Relaxed structures from a DFT study of Si on Fe's site at the 1/2⟨111⟩ edge dislocation in Fe (Im-3m)

They can include metastable forms and reference structures, such as a clean host or a free molecule. Learned potentials proposed many of the starting structures, and made any amorphous part.

The defect in the dipole's cell (Fe413Si, net moment 943.5 μB), relaxed in RPBE with the first 233 atoms held:
414
Lattice="28.8571 0 0 0.4601 24.302 -2.3368 0 0 7.0104" pbc="T T T"
Fe 3.03 15.437 -1.166
Fe 10.342 15.411 -1.198
Fe 5.468 15.49 -1.177
Fe 7.91 15.481 -1.188
Fe 2.925 19.487 -1.174
Fe 5.448 19.534 -1.18
Fe 7.968 19.529 -1.183
Fe 10.491 19.472 -1.189
Fe 26.437 23.235 -1.18
Fe 13.246 23.34 -1.177
Fe 29.063 23.362 -1.181
Fe 2.821 23.474 -1.182
Fe 5.424 23.541 -1.181
Fe 8.023 23.536 -1.177
Fe 10.628 23.46 -1.176
Fe 2.915 5.142 -0.064
Fe 2.311 9.251 -0.061
Fe 16.358 0.844 -0.014
Fe 18.963 0.768 -0.012
Fe 21.562 0.764 -0.009
Fe 24.165 0.832 -0.008
Fe 26.78 0.944 -0.008
Fe 13.74 0.964 -0.013
Fe 0.549 1.071 -0.01
Fe 11.109 1.099 -0.01
Fe 3.186 1.189 -0.013
Fe 5.828 1.248 -0.012
Fe 8.47 1.211 -0.008
Fe 16.495 4.833 -0.001
Fe 19.018 4.776 -0.006
Fe 21.538 4.771 -0.01
Fe 24.061 4.819 -0.016
Fe 13.961 4.927 0.011
Fe 26.592 4.905 -0.027
Fe 0.289 5.014 -0.045
Fe 11.392 5.044 0.03
Fe 5.758 5.228 -0.026
Fe 8.711 5.183 0.043
Fe 11.831 9.144 0.037
Fe 9.452 9.302 0.034
Fe 4.689 9.391 -0.038
Fe 7.072 9.419 0.002
Fe 2.25 13.361 -0.005
Fe 4.665 13.447 -0.009
Fe 9.506 13.398 -0.017
Fe 7.088 13.461 -0.014
Fe 2.163 17.444 0.007
Fe 4.634 17.507 -0.006
Fe 7.11 17.518 -0.016
Fe 9.582 17.476 -0.026
Fe 28.28 21.35 -0.007
Fe 12.287 21.405 -0.013
Fe 2.012 21.458 -0.012
Fe 4.582 21.529 -0.014
Fe 7.143 21.545 -0.011
Fe 9.708 21.5 -0.01
Fe 3.989 7.301 1.024
Fe 28.095 6.998 1.107
Fe 1.65 7.131 1.064
Fe 1.472 11.263 1.141
Fe 3.871 11.389 1.146
Fe 8.722 15.464 1.146
Fe 11.333 19.443 1.145
Fe 18.134 2.784 1.157
Fe 20.696 2.759 1.159
Fe 23.259 2.795 1.161
Fe 15.561 2.864 1.159
Fe 25.834 2.881 1.157
Fe 12.964 2.98 1.162
Fe 28.434 2.996 1.153
Fe 2.218 3.128 1.152
Fe 10.323 3.118 1.163
Fe 4.911 3.227 1.159
Fe 7.631 3.224 1.157
Fe 13.311 6.99 1.209
Fe 6.277 7.383 1.156
Fe 11.085 11.263 1.173
Fe 6.279 11.443 1.156
Fe 8.687 11.389 1.167
Fe 3.842 15.461 1.167
Fe 6.282 15.494 1.156
Fe 1.239 19.433 1.169
Fe 3.766 19.508 1.161
Fe 6.288 19.538 1.156
Fe 8.808 19.515 1.152
Fe 14.122 23.295 1.16
Fe 27.313 23.277 1.156
Fe 1.079 23.402 1.155
Fe 11.499 23.423 1.161
Fe 3.69 23.502 1.155
Fe 6.29 23.548 1.157
Fe 8.89 23.518 1.16
Fe 10.902 7.126 1.251
Fe 8.564 7.299 1.29
Fe 17.228 0.813 2.323
Fe 19.829 0.758 2.326
Fe 22.429 0.78 2.329
Fe 14.614 0.921 2.323
Fe 25.035 0.866 2.329
Fe 27.654 0.986 2.328
Fe 1.427 1.114 2.326
Fe 11.988 1.054 2.325
Fe 4.066 1.218 2.324
Fe 6.708 1.246 2.328
Fe 9.35 1.18 2.329
Fe 17.337 4.809 2.334
Fe 19.858 4.768 2.329
Fe 22.378 4.782 2.325
Fe 24.903 4.844 2.318
Fe 14.808 4.893 2.343
Fe 27.439 4.939 2.305
Fe 1.152 5.053 2.284
Fe 3.833 5.187 2.271
Fe 6.786 5.226 2.34
Fe 0.723 9.148 2.278
Fe 3.103 9.303 2.28
Fe 5.483 9.419 2.311
Fe 3.054 13.396 2.331
Fe 7.895 13.448 2.322
Fe 10.309 13.363 2.319
Fe 5.472 13.461 2.327
Fe 2.986 17.47 2.34
Fe 5.46 17.516 2.328
Fe 7.935 17.51 2.319
Fe 10.404 17.451 2.306
Fe 13.153 21.365 2.323
Fe 29.146 21.389 2.329
Fe 2.87 21.486 2.324
Fe 5.436 21.541 2.324
Fe 7.997 21.536 2.327
Fe 10.565 21.472 2.327
Fe 12.255 5.003 2.36
Fe 9.629 5.136 2.378
Fe 12.627 9.095 2.37
Fe 10.243 9.249 2.376
Fe 7.866 9.39 2.351
Fe 28.905 7.039 3.431
Fe 2.44 7.182 3.382
Fe 4.756 7.35 3.377
Fe 16.42 2.832 3.494
Fe 18.988 2.769 3.494
Fe 21.55 2.764 3.497
Fe 24.116 2.819 3.496
Fe 13.833 2.939 3.498
Fe 26.697 2.917 3.492
Fe 0.451 3.039 3.488
Fe 11.209 3.071 3.5
Fe 3.111 3.171 3.49
Fe 5.817 3.244 3.495
Fe 8.532 3.199 3.496
Fe 14.125 6.951 3.536
Fe 2.27 11.309 3.478
Fe 4.673 11.418 3.485
Fe 7.082 11.437 3.497
Fe 9.487 11.352 3.507
Fe 2.22 15.408 3.512
Fe 9.533 15.44 3.479
Fe 4.654 15.479 3.5
Fe 7.096 15.491 3.49
Fe 2.083 19.462 3.503
Fe 4.607 19.524 3.496
Fe 7.127 19.537 3.492
Fe 9.649 19.496 3.487
Fe 14.999 23.25 3.496
Fe 28.189 23.32 3.493
Fe 1.951 23.44 3.492
Fe 12.372 23.383 3.498
Fe 4.557 23.525 3.493
Fe 7.157 23.547 3.496
Fe 9.758 23.492 3.498
Fe 11.698 7.077 3.571
Fe 9.333 7.237 3.621
Fe 7.034 7.377 3.561
Fe 28.29 4.976 4.635
Fe 2.024 5.096 4.615
Fe 4.773 5.219 4.62
Fe 1.518 9.198 4.612
Fe 3.895 9.351 4.624
Fe 18.096 0.787 4.66
Fe 20.696 0.757 4.663
Fe 23.297 0.803 4.665
Fe 15.487 0.881 4.66
Fe 25.907 0.903 4.666
Fe 12.864 1.009 4.661
Fe 28.53 1.028 4.664
Fe 10.23 1.141 4.664
Fe 2.307 1.154 4.661
Fe 4.947 1.239 4.66
Fe 7.589 1.234 4.666
Fe 18.177 4.79 4.668
Fe 20.698 4.767 4.664
Fe 23.219 4.798 4.66
Fe 15.652 4.861 4.676
Fe 25.747 4.873 4.651
Fe 13.11 4.964 4.69
Fe 10.52 5.088 4.71
Fe 7.771 5.216 4.704
Fe 11.036 9.196 4.713
Fe 6.278 9.429 4.661
Fe 8.66 9.35 4.698
Fe 3.859 13.425 4.666
Fe 8.701 13.426 4.658
Fe 6.28 13.466 4.662
Fe 3.81 17.491 4.672
Fe 6.285 17.52 4.662
Fe 8.759 17.496 4.652
Fe 1.152 21.425 4.664
Fe 11.425 21.441 4.663
Fe 3.726 21.51 4.661
Fe 6.29 21.546 4.662
Fe 8.852 21.521 4.665
Fe 3.219 7.24 5.703
Fe 17.278 2.805 5.83
Fe 19.842 2.76 5.832
Fe 22.404 2.776 5.834
Fe 24.974 2.848 5.832
Fe 14.699 2.899 5.833
Fe 12.089 3.024 5.836
Fe 27.563 2.955 5.827
Fe 1.332 3.083 5.825
Fe 4.009 3.205 5.829
Fe 6.725 3.243 5.831
Fe 9.43 3.163 5.835
Fe 27.28 6.96 5.791
Fe 0.853 7.084 5.754
Fe 5.519 7.377 5.761
Fe 10.287 11.309 5.845
Fe 3.07 11.352 5.816
Fe 5.476 11.437 5.826
Fe 7.885 11.418 5.837
Fe 12.502 7.032 5.894
Fe 10.112 7.178 5.942
Fe 7.797 7.349 5.946
Fe 19.906 14.889 -1.205
Fe 17.531 15.003 -1.235
Fe 15.152 15.161 -1.23
Fe 0.607 15.337 -1.152
Fe 12.757 15.3 -1.214
Fe 18.284 19.115 -1.231
Fe 21.223 19.071 -1.159
Fe 15.594 19.261 -1.222
Fe 0.395 19.401 -1.163
Fe 13.024 19.378 -1.202
Fe 18.517 23.091 -1.182
Fe 21.158 23.055 -1.177
Fe 23.8 23.116 -1.176
Fe 15.878 23.205 -1.179
Fe 22.283 14.912 -1.117
Fe 24.672 15.056 -1.121
Fe 27.059 15.208 -1.13
Fe 24.074 19.164 -1.126
Fe 26.698 19.293 -1.143
Fe 28.783 9.1 -0.053
Fe 19.182 16.939 -0.127
Fe 16.869 17.131 -0.129
Fe 14.481 17.272 -0.076
Fe 19.075 8.825 -0.001
Fe 21.518 8.816 -0.013
Fe 16.642 8.894 0.008
Fe 23.955 8.87 -0.023
Fe 14.227 9.005 0.022
Fe 26.379 8.97 -0.036
Fe 19.114 12.908 -0.009
Fe 21.516 12.857 -0.01
Fe 16.698 12.996 -0.031
Fe 23.918 12.959 0.013
Fe 14.305 13.141 -0.028
Fe 26.313 13.093 0.011
Fe 28.706 13.234 0.002
Fe 11.91 13.28 -0.022
Fe 28.563 17.347 0.031
Fe 12.042 17.389 -0.045
Fe 17.558 21.14 -0.015
Fe 20.262 21.057 -0.009
Fe 22.977 21.099 -0.008
Fe 25.655 21.224 -0.004
Fe 14.898 21.28 -0.016
Fe 21.469 16.92 0.074
Fe 23.765 17.068 0.124
Fe 26.134 17.223 0.071
Fe 23.176 6.815 1.15
Fe 25.644 6.891 1.134
Fe 27.936 11.12 1.146
Fe 18.322 14.96 1.108
Fe 15.954 15.11 1.102
Fe 13.554 15.256 1.117
Fe 11.149 15.378 1.134
Fe 19.214 19.077 1.123
Fe 16.464 19.217 1.11
Fe 13.875 19.341 1.129
Fe 18.226 6.81 1.169
Fe 20.7 6.785 1.16
Fe 15.76 6.883 1.184
Fe 20.705 10.839 1.16
Fe 18.283 10.882 1.16
Fe 23.127 10.884 1.159
Fe 15.873 10.983 1.165
Fe 25.537 10.986 1.154
Fe 13.476 11.117 1.17
Si 20.707 14.833 1.16
Fe 23.091 14.962 1.212
Fe 25.461 15.11 1.216
Fe 27.863 15.253 1.198
Fe 1.413 15.374 1.18
Fe 22.219 19.076 1.197
Fe 24.964 19.211 1.207
Fe 27.553 19.331 1.187
Fe 19.398 23.069 1.155
Fe 22.039 23.066 1.161
Fe 16.757 23.162 1.156
Fe 24.679 23.151 1.16
Fe 17.65 17.067 2.193
Fe 15.284 17.227 2.245
Fe 19.888 8.815 2.332
Fe 22.331 8.827 2.32
Fe 17.451 8.865 2.342
Fe 24.765 8.899 2.31
Fe 27.182 9.011 2.295
Fe 19.895 12.856 2.329
Fe 22.298 12.91 2.329
Fe 17.494 12.957 2.307
Fe 15.101 13.092 2.307
Fe 27.109 13.141 2.345
Fe 12.709 13.235 2.313
Fe 0.649 13.279 2.337
Fe 19.945 16.919 2.25
Fe 12.859 17.354 2.283
Fe 18.455 21.103 2.325
Fe 21.171 21.057 2.326
Fe 23.875 21.133 2.332
Fe 15.778 21.234 2.321
Fe 26.535 21.267 2.333
Fe 15.03 8.964 2.353
Fe 24.714 12.998 2.35
Fe 22.232 16.941 2.448
Fe 24.547 17.13 2.446
Fe 26.938 17.266 2.392
Fe 0.523 17.382 2.359
Fe 19.131 14.91 3.438
Fe 16.742 15.056 3.44
Fe 14.357 15.21 3.447
Fe 17.357 19.168 3.444
Fe 19.05 6.794 3.503
Fe 21.526 6.789 3.493
Fe 24 6.836 3.482
Fe 16.581 6.854 3.515
Fe 26.463 6.924 3.463
Fe 21.515 10.848 3.495
Fe 16.675 10.943 3.501
Fe 19.088 10.858 3.499
Fe 23.93 10.916 3.491
Fe 26.338 11.028 3.489
Fe 14.274 11.07 3.505
Fe 11.882 11.214 3.51
Fe 28.733 11.168 3.481
Fe 21.508 14.89 3.526
Fe 26.263 15.16 3.547
Fe 11.954 15.341 3.466
Fe 28.66 15.297 3.529
Fe 20.214 19.072 3.48
Fe 23.148 19.113 3.55
Fe 14.73 19.302 3.46
Fe 25.834 19.253 3.539
Fe 12.177 19.412 3.478
Fe 28.404 19.367 3.517
Fe 17.637 23.124 3.492
Fe 20.279 23.057 3.493
Fe 22.92 23.086 3.498
Fe 25.559 23.192 3.495
Fe 23.883 15.004 3.554
Fe 18.42 17.001 4.524
Fe 25.573 8.933 4.642
Fe 27.984 9.054 4.626
Fe 15.899 13.043 4.642
Fe 13.507 13.188 4.648
Fe 16.082 17.178 4.563
Fe 13.673 17.315 4.61
Fe 11.224 17.422 4.636
Fe 18.261 8.839 4.677
Fe 20.703 8.81 4.665
Fe 23.145 8.843 4.652
Fe 15.835 8.927 4.686
Fe 13.426 9.048 4.701
Fe 18.298 12.92 4.651
Fe 20.706 12.863 4.665
Fe 23.114 12.922 4.679
Fe 25.514 13.045 4.687
Fe 27.907 13.188 4.679
Fe 1.449 13.322 4.671
Fe 11.11 13.323 4.653
Fe 20.707 16.916 4.668
Fe 27.748 17.309 4.716
Fe 1.342 17.415 4.688
Fe 19.357 21.077 4.663
Fe 22.076 21.074 4.664
Fe 16.666 21.185 4.658
Fe 24.767 21.177 4.669
Fe 14.023 21.324 4.659
Fe 27.41 21.31 4.668
Fe 22.995 17.002 4.806
Fe 25.335 17.175 4.764
Fe 17.403 6.829 5.847
Fe 19.875 6.787 5.837
Fe 22.351 6.798 5.827
Fe 24.822 6.862 5.814
Fe 19.895 10.847 5.835
Fe 17.481 10.913 5.839
Fe 22.322 10.859 5.831
Fe 24.736 10.947 5.829
Fe 15.073 11.025 5.84
Fe 27.138 11.073 5.823
Fe 0.674 11.216 5.816
Fe 12.679 11.166 5.845
Fe 14.942 6.916 5.865

The defect in the dipole's cell (Fe413Si, net moment 944.1 μB), relaxed in RPBE with the first 234 atoms held:
414
Lattice="28.8571 0 0 0.4601 24.302 -2.3368 0 0 7.0104" pbc="T T T"
Fe 19.912 14.885 -1.191
Fe 22.296 14.915 -1.151
Fe 21.232 19.077 -1.162
Fe 18.516 23.093 -1.182
Fe 21.159 23.057 -1.178
Fe 23.8 23.116 -1.177
Fe 26.437 23.235 -1.18
Fe 29.063 23.362 -1.181
Fe 24.673 15.055 -1.128
Fe 27.058 15.206 -1.136
Fe 24.072 19.164 -1.126
Fe 26.697 19.292 -1.144
Fe 2.915 5.142 -0.064
Fe 28.783 9.1 -0.054
Fe 2.311 9.251 -0.061
Fe 19.186 16.955 -0.125
Fe 16.358 0.844 -0.014
Fe 18.963 0.768 -0.012
Fe 21.562 0.764 -0.009
Fe 24.165 0.832 -0.008
Fe 26.78 0.944 -0.008
Fe 0.549 1.071 -0.01
Fe 16.495 4.833 -0.001
Fe 19.018 4.776 -0.006
Fe 21.538 4.771 -0.01
Fe 24.061 4.819 -0.016
Fe 13.961 4.927 0.011
Fe 26.592 4.905 -0.027
Fe 0.289 5.014 -0.045
Fe 11.392 5.044 0.03
Fe 5.758 5.228 -0.026
Fe 8.711 5.183 0.043
Fe 19.075 8.824 -0.002
Fe 21.517 8.815 -0.012
Fe 16.642 8.893 0.009
Fe 23.954 8.869 -0.023
Fe 14.227 9.005 0.023
Fe 26.378 8.969 -0.037
Fe 19.1 12.886 -0.017
Fe 21.509 12.868 -0.005
Fe 23.915 12.954 0.004
Fe 26.311 13.09 0.006
Fe 20.262 21.062 -0.01
Fe 22.978 21.101 -0.009
Fe 25.655 21.223 -0.005
Fe 28.28 21.35 -0.007
Fe 21.465 16.928 0.061
Fe 23.765 17.067 0.117
Fe 26.132 17.222 0.066
Fe 3.989 7.301 1.024
Fe 23.175 6.814 1.149
Fe 25.643 6.891 1.134
Fe 28.095 6.998 1.107
Fe 1.65 7.131 1.064
Fe 27.935 11.119 1.145
Fe 19.218 19.089 1.117
Fe 18.134 2.784 1.157
Fe 20.696 2.759 1.159
Fe 23.259 2.795 1.161
Fe 15.561 2.864 1.159
Fe 25.834 2.881 1.157
Fe 12.964 2.98 1.162
Fe 28.434 2.996 1.153
Fe 2.218 3.128 1.152
Fe 10.323 3.118 1.163
Fe 4.911 3.227 1.159
Fe 7.631 3.224 1.157
Fe 18.226 6.809 1.169
Fe 20.7 6.785 1.16
Fe 15.76 6.883 1.184
Fe 13.311 6.99 1.209
Fe 6.277 7.383 1.156
Fe 20.705 10.839 1.16
Fe 18.283 10.878 1.164
Fe 23.126 10.881 1.155
Fe 25.536 10.984 1.151
Fe 20.707 14.876 1.16
Fe 23.089 14.955 1.196
Fe 25.466 15.108 1.209
Fe 27.858 15.252 1.196
Fe 22.215 19.087 1.201
Fe 24.962 19.21 1.206
Fe 27.552 19.33 1.186
Fe 19.397 23.07 1.155
Fe 22.04 23.067 1.16
Fe 24.68 23.152 1.159
Fe 27.313 23.277 1.156
Fe 10.902 7.126 1.251
Fe 8.564 7.299 1.29
Fe 17.228 0.813 2.323
Fe 19.829 0.758 2.326
Fe 22.429 0.78 2.329
Fe 14.614 0.921 2.323
Fe 25.035 0.866 2.329
Fe 27.654 0.986 2.328
Fe 1.427 1.114 2.326
Fe 17.337 4.809 2.334
Fe 19.858 4.768 2.329
Fe 22.378 4.782 2.325
Fe 24.903 4.844 2.318
Fe 14.808 4.893 2.343
Fe 27.439 4.939 2.305
Fe 1.152 5.053 2.284
Fe 3.833 5.187 2.271
Fe 6.786 5.226 2.34
Fe 19.888 8.814 2.332
Fe 22.33 8.826 2.321
Fe 17.452 8.864 2.342
Fe 24.764 8.898 2.31
Fe 27.182 9.01 2.294
Fe 0.723 9.148 2.278
Fe 3.103 9.303 2.28
Fe 19.902 12.868 2.324
Fe 22.312 12.887 2.336
Fe 24.714 12.997 2.343
Fe 27.108 13.139 2.342
Fe 19.949 16.928 2.261
Fe 18.454 21.105 2.325
Fe 21.17 21.061 2.326
Fe 23.876 21.135 2.331
Fe 26.535 21.267 2.333
Fe 12.255 5.003 2.36
Fe 9.629 5.136 2.378
Fe 15.03 8.964 2.354
Fe 22.228 16.955 2.445
Fe 24.544 17.124 2.438
Fe 26.936 17.266 2.389
Fe 28.905 7.039 3.431
Fe 2.44 7.182 3.382
Fe 4.756 7.35 3.377
Fe 16.42 2.832 3.494
Fe 18.988 2.769 3.494
Fe 21.55 2.764 3.497
Fe 24.116 2.819 3.496
Fe 13.833 2.939 3.498
Fe 26.697 2.917 3.492
Fe 0.451 3.039 3.488
Fe 11.209 3.071 3.5
Fe 3.111 3.171 3.49
Fe 5.817 3.244 3.495
Fe 8.532 3.199 3.496
Fe 19.05 6.795 3.502
Fe 21.525 6.789 3.493
Fe 23.999 6.835 3.481
Fe 16.581 6.854 3.515
Fe 26.463 6.924 3.462
Fe 14.125 6.951 3.536
Fe 21.512 10.844 3.494
Fe 16.676 10.941 3.502
Fe 19.089 10.857 3.499
Fe 23.931 10.91 3.49
Fe 26.337 11.027 3.485
Fe 28.733 11.167 3.479
Fe 19.118 14.914 3.47
Fe 21.502 14.886 3.511
Fe 23.881 15.003 3.542
Fe 26.261 15.158 3.543
Fe 20.204 19.078 3.482
Fe 23.154 19.119 3.55
Fe 25.834 19.253 3.537
Fe 17.636 23.124 3.493
Fe 20.278 23.059 3.494
Fe 22.92 23.088 3.497
Fe 25.559 23.192 3.495
Fe 28.189 23.32 3.493
Fe 11.698 7.077 3.571
Fe 9.333 7.237 3.621
Fe 7.034 7.377 3.561
Fe 28.29 4.976 4.635
Fe 2.024 5.096 4.615
Fe 4.773 5.219 4.62
Fe 25.572 8.932 4.641
Fe 27.984 9.053 4.625
Fe 1.518 9.198 4.612
Fe 18.096 0.787 4.66
Fe 20.696 0.757 4.663
Fe 23.297 0.803 4.665
Fe 15.487 0.881 4.66
Fe 25.907 0.903 4.666
Fe 28.53 1.028 4.664
Fe 2.307 1.154 4.661
Fe 18.177 4.79 4.668
Fe 20.698 4.767 4.664
Fe 23.219 4.798 4.66
Fe 15.652 4.861 4.676
Fe 25.747 4.873 4.651
Fe 13.11 4.964 4.69
Fe 10.52 5.088 4.71
Fe 7.771 5.216 4.704
Fe 18.263 8.841 4.675
Fe 20.703 8.811 4.664
Fe 23.143 8.844 4.654
Fe 15.835 8.926 4.686
Fe 18.298 12.915 4.654
Fe 20.706 12.862 4.665
Fe 23.114 12.917 4.676
Fe 25.513 13.043 4.681
Fe 27.906 13.187 4.677
Fe 20.707 16.922 4.667
Fe 19.356 21.081 4.664
Fe 22.076 21.078 4.663
Fe 24.768 21.178 4.669
Fe 27.41 21.31 4.669
Fe 22.994 17.005 4.798
Fe 25.335 17.175 4.757
Fe 3.219 7.24 5.703
Fe 17.278 2.805 5.83
Fe 19.842 2.76 5.832
Fe 22.404 2.776 5.834
Fe 24.974 2.848 5.832
Fe 14.699 2.899 5.833
Fe 12.089 3.024 5.836
Fe 27.563 2.955 5.827
Fe 1.332 3.083 5.825
Fe 4.009 3.205 5.829
Fe 6.725 3.243 5.831
Fe 9.43 3.163 5.835
Fe 17.403 6.829 5.847
Fe 19.875 6.787 5.836
Fe 22.351 6.799 5.826
Fe 24.822 6.861 5.813
Fe 27.28 6.96 5.791
Fe 0.853 7.084 5.754
Fe 5.519 7.377 5.761
Fe 19.897 10.843 5.834
Fe 17.479 10.907 5.838
Fe 22.32 10.858 5.83
Fe 24.734 10.944 5.826
Fe 27.137 11.072 5.82
Fe 0.674 11.216 5.814
Fe 14.941 6.915 5.864
Fe 12.502 7.032 5.894
Fe 10.112 7.178 5.942
Fe 7.797 7.349 5.946
Fe 17.533 15.002 -1.223
Fe 15.155 15.16 -1.226
Fe 0.605 15.336 -1.153
Fe 12.758 15.299 -1.21
Fe 3.029 15.438 -1.167
Fe 10.332 15.431 -1.207
Fe 5.467 15.492 -1.18
Fe 7.906 15.478 -1.187
Fe 18.277 19.122 -1.232
Fe 15.595 19.261 -1.219
Fe 0.394 19.401 -1.163
Fe 13.019 19.379 -1.198
Fe 2.926 19.487 -1.175
Fe 5.451 19.535 -1.182
Fe 7.969 19.535 -1.181
Fe 10.475 19.458 -1.199
Fe 15.877 23.205 -1.179
Fe 13.246 23.341 -1.176
Fe 2.821 23.474 -1.182
Fe 5.424 23.543 -1.181
Fe 8.023 23.539 -1.177
Fe 10.628 23.463 -1.176
Fe 16.873 17.126 -0.121
Fe 14.484 17.273 -0.073
Fe 13.741 0.965 -0.013
Fe 11.11 1.1 -0.01
Fe 3.186 1.19 -0.012
Fe 5.828 1.249 -0.012
Fe 8.47 1.213 -0.008
Fe 11.831 9.144 0.036
Fe 9.452 9.303 0.033
Fe 4.689 9.391 -0.038
Fe 7.072 9.418 0.002
Fe 16.698 12.995 -0.025
Fe 14.306 13.139 -0.025
Fe 28.705 13.234 0.001
Fe 11.911 13.284 -0.023
Fe 2.25 13.361 -0.006
Fe 4.664 13.447 -0.01
Fe 9.508 13.402 -0.02
Fe 7.088 13.463 -0.014
Fe 28.561 17.346 0.03
Fe 2.162 17.445 0.006
Fe 12.042 17.389 -0.039
Fe 4.637 17.508 -0.007
Fe 7.123 17.519 -0.037
Fe 9.586 17.475 -0.018
Fe 17.556 21.141 -0.014
Fe 14.895 21.28 -0.015
Fe 12.284 21.405 -0.013
Fe 2.012 21.458 -0.012
Fe 4.584 21.53 -0.014
Fe 7.145 21.546 -0.012
Fe 9.711 21.502 -0.01
Fe 1.471 11.263 1.141
Fe 3.87 11.389 1.146
Fe 18.325 14.954 1.122
Fe 15.949 15.108 1.109
Fe 13.56 15.256 1.121
Fe 11.151 15.381 1.133
Fe 8.722 15.466 1.143
Fe 16.466 19.217 1.112
Fe 13.875 19.341 1.132
Fe 11.331 19.442 1.145
Fe 15.875 10.981 1.167
Fe 13.477 11.117 1.171
Fe 11.086 11.262 1.171
Fe 6.278 11.442 1.158
Fe 8.687 11.389 1.167
Fe 1.412 15.374 1.178
Fe 3.841 15.462 1.165
Fe 6.281 15.498 1.155
Fe 1.239 19.433 1.169
Fe 3.768 19.509 1.159
Fe 6.291 19.537 1.157
Fe 8.809 19.516 1.152
Fe 16.757 23.163 1.157
Fe 14.122 23.296 1.16
Fe 1.08 23.402 1.155
Fe 11.5 23.428 1.16
Fe 3.69 23.503 1.155
Fe 8.89 23.521 1.16
Fe 6.29 23.553 1.158
Fe 17.652 17.067 2.199
Fe 11.988 1.056 2.325
Fe 4.066 1.219 2.324
Fe 6.708 1.248 2.328
Fe 9.35 1.182 2.329
Fe 5.483 9.419 2.311
Fe 17.498 12.952 2.314
Fe 15.103 13.089 2.311
Fe 12.711 13.235 2.314
Fe 0.647 13.279 2.335
Fe 3.053 13.396 2.33
Fe 10.31 13.364 2.317
Fe 5.474 13.465 2.328
Fe 7.894 13.452 2.322
Fe 15.288 17.227 2.251
Fe 12.859 17.354 2.286
Fe 2.985 17.472 2.338
Fe 5.462 17.518 2.322
Fe 7.932 17.51 2.306
Fe 10.391 17.453 2.325
Fe 15.777 21.233 2.322
Fe 13.151 21.367 2.324
Fe 29.146 21.389 2.329
Fe 2.872 21.487 2.324
Fe 5.44 21.541 2.325
Fe 7.995 21.538 2.327
Fe 10.565 21.473 2.328
Fe 12.627 9.095 2.369
Fe 10.244 9.248 2.375
Fe 7.867 9.391 2.351
Fe 0.521 17.382 2.357
Fe 16.742 15.055 3.446
Fe 17.358 19.169 3.443
Fe 14.275 11.069 3.507
Fe 11.883 11.214 3.509
Fe 2.27 11.309 3.478
Fe 4.672 11.419 3.486
Fe 7.082 11.438 3.498
Fe 9.488 11.354 3.506
Fe 14.359 15.209 3.452
Fe 11.957 15.343 3.468
Fe 28.659 15.296 3.527
Fe 2.219 15.408 3.51
Fe 9.537 15.438 3.475
Fe 4.655 15.479 3.497
Fe 7.108 15.509 3.497
Fe 14.73 19.301 3.462
Fe 12.176 19.412 3.481
Fe 28.403 19.366 3.516
Fe 2.082 19.462 3.502
Fe 4.613 19.526 3.494
Fe 7.146 19.519 3.502
Fe 9.65 19.503 3.484
Fe 14.999 23.25 3.496
Fe 1.951 23.44 3.491
Fe 12.372 23.384 3.498
Fe 4.558 23.527 3.492
Fe 7.157 23.549 3.496
Fe 9.759 23.495 3.497
Fe 18.421 17.005 4.531
Fe 3.895 9.35 4.625
Fe 15.9 13.041 4.648
Fe 13.509 13.187 4.649
Fe 16.086 17.179 4.57
Fe 13.673 17.314 4.615
Fe 11.232 17.425 4.64
Si 8.757 17.497 4.648
Fe 12.865 1.01 4.661
Fe 10.23 1.143 4.665
Fe 4.946 1.24 4.661
Fe 7.589 1.236 4.666
Fe 13.426 9.048 4.701
Fe 11.036 9.196 4.713
Fe 6.278 9.43 4.662
Fe 8.66 9.351 4.699
Fe 1.448 13.322 4.67
Fe 11.111 13.327 4.655
Fe 3.858 13.425 4.665
Fe 8.701 13.43 4.656
Fe 6.279 13.469 4.659
Fe 27.746 17.308 4.713
Fe 1.339 17.415 4.687
Fe 3.81 17.492 4.669
Fe 6.279 17.524 4.657
Fe 16.664 21.186 4.659
Fe 14.022 21.324 4.66
Fe 1.152 21.425 4.664
Fe 11.423 21.44 4.666
Fe 3.728 21.511 4.66
Fe 6.293 21.546 4.659
Fe 8.853 21.524 4.664
Fe 15.074 11.024 5.842
Fe 12.679 11.166 5.846
Fe 10.287 11.31 5.844
Fe 3.07 11.352 5.816
Fe 5.475 11.437 5.827
Fe 7.885 11.42 5.838
